Relaxed structures: Au4In3Sb3

The amount of Cd in Au4In3Sb3 was varied, by putting it in place of one Au atom (site 3 of 4) in cells of 30 and 10 atoms. In each cell the atoms and the lattice relaxed.

Au4In3Sb3 (P3m1), relaxed in HSE06:
{"group": "P3m1", "cell": {"a": 4.587, "c": 13.26}, "sites": [["Au", "1a", 0, 0, 0.2164], ["Au", "1a", 0, 0, 0.9978], ["Au", "1c", "2/3", "1/3", 0.5012], ["Au", "1c", "2/3", "1/3", 0.7163], ["In", "1a", 0, 0, 0.43], ["In", "1a", 0, 0, 0.7819], ["In", "1c", "2/3", "1/3", 0.2874], ["Sb", "1b", "1/3", "2/3", 0.1243], ["Sb", "1b", "1/3", "2/3", 0.5991], ["Sb", "1c", "2/3", "1/3", 0.9274]]}

Cd substituting for Au (site 3 of 4) in Au4In3Sb3 (P3m1), 8.33% Cd, relaxed in r2SCAN:
{"group": "P31m", "cell": {"a": 7.969, "c": 13.354}, "sites": [["Au", "1a", 0, 0, 0.2792], ["Au", "2b", "1/3", "2/3", 0.2833], ["Au", "2b", "1/3", "2/3", 0.5011], ["Au", "3c", 0, 0.6658, 0.0042], ["Au", "3c", 0, 0.6664, 0.785], ["Cd", "1a", 0, 0, 0.491], ["In", "1a", 0, 0, 0.7149], ["In", "2b", "1/3", "2/3", 0.7157], ["In", "3c", 0, 0.6581, 0.5732], ["In", "3c", 0, 0.667, 0.2191], ["Sb", "1a", 0, 0, 0.0681], ["Sb", "2b", "1/3", "2/3", 0.0716], ["Sb", "3c", 0, 0.3337, 0.8773], ["Sb", "3c", 0, 0.3437, 0.3937]]}

Cd substituting for Au (site 3 of 4) in Au4In3Sb3 (P3m1), 8.33% Cd, relaxed in PBEsol:
{"group": "P31m", "cell": {"a": 7.914, "c": 13.214}, "sites": [["Au", "1a", 0, 0, 0.2822], ["Au", "2b", "1/3", "2/3", 0.2832], ["Au", "2b", "1/3", "2/3", 0.4993], ["Au", "3c", 0, 0.6659, 0.7854], ["Au", "3c", 0, 0.666, 0.002], ["Cd", "1a", 0, 0, 0.4935], ["In", "1a", 0, 0, 0.7164], ["In", "2b", "1/3", "2/3", 0.7152], ["In", "3c", 0, 0.6583, 0.573], ["In", "3c", 0, 0.6677, 0.2188], ["Sb", "1a", 0, 0, 0.068], ["Sb", "2b", "1/3", "2/3", 0.07], ["Sb", "3c", 0, 0.3333, 0.8813], ["Sb", "3c", 0, 0.3427, 0.3923]]}

Cd substituting for Au (site 3 of 4) in Au4In3Sb3 (P3m1), 8.33% Cd, relaxed in HSE06:
{"group": "P31m", "cell": {"a": 7.97, "c": 13.345}, "sites": [["Au", "1a", 0, 0, 0.2795], ["Au", "2b", "1/3", "2/3", 0.2836], ["Au", "2b", "1/3", "2/3", 0.4994], ["Au", "3c", 0, 0.6657, 0.0034], ["Au", "3c", 0, 0.6663, 0.7861], ["Cd", "1a", 0, 0, 0.4909], ["In", "1a", 0, 0, 0.7157], ["In", "2b", "1/3", "2/3", 0.7159], ["In", "3c", 0, 0.6567, 0.5737], ["In", "3c", 0, 0.6669, 0.2179], ["Sb", "1a", 0, 0, 0.0684], ["Sb", "2b", "1/3", "2/3", 0.0717], ["Sb", "3c", 0, 0.3336, 0.8783], ["Sb", "3c", 0, 0.3433, 0.3935]]}

Cd substituting for Au (site 3 of 4) in Au4In3Sb3 (P3m1), 25% Cd, relaxed in r2SCAN:
10
Lattice="2.3036 3.9899 0 -4.6071 0 0 0 0 13.6373" pbc="T T T"
Sb -2.304 1.33 1.62
Au 0 0 2.844
In 0 2.66 3.803
In 0 0 5.667
Cd 0 2.66 6.924
Sb -2.304 1.33 8.492
Au 0 2.66 9.824
In 0 0 10.699
Sb 0 2.66 12.692
Au 0 0 13.557

Cd substituting for Au (site 3 of 4) in Au4In3Sb3 (P3m1), 25% Cd, relaxed in PBEsol:
10
Lattice="2.2929 3.9714 0 -4.5857 0 0 0 0 13.4135" pbc="T T T"
Sb -2.293 1.324 1.543
Au 0 0 2.811
In 0 2.648 3.739
In 0 0 5.613
Cd 0 2.648 6.797
Sb -2.293 1.324 8.338
Au 0 2.648 9.647
In 0 0 10.512
Sb 0 2.648 12.506
Au 0 0 13.367

Cd substituting for Au (site 3 of 4) in Au4In3Sb3 (P3m1), 25% Cd, relaxed in HSE06:
10
Lattice="2.3035 3.9898 0 -4.607 0 0 0 0 13.6495" pbc="T T T"
Sb -2.303 1.33 1.6
Au 0 0 2.827
In 0 2.66 3.785
In 0 0 5.657
Cd 0 2.66 6.946
Sb -2.303 1.33 8.531
Au 0 2.66 9.834
In 0 0 10.729
Sb 0 2.66 12.703
Au 0 0 13.579
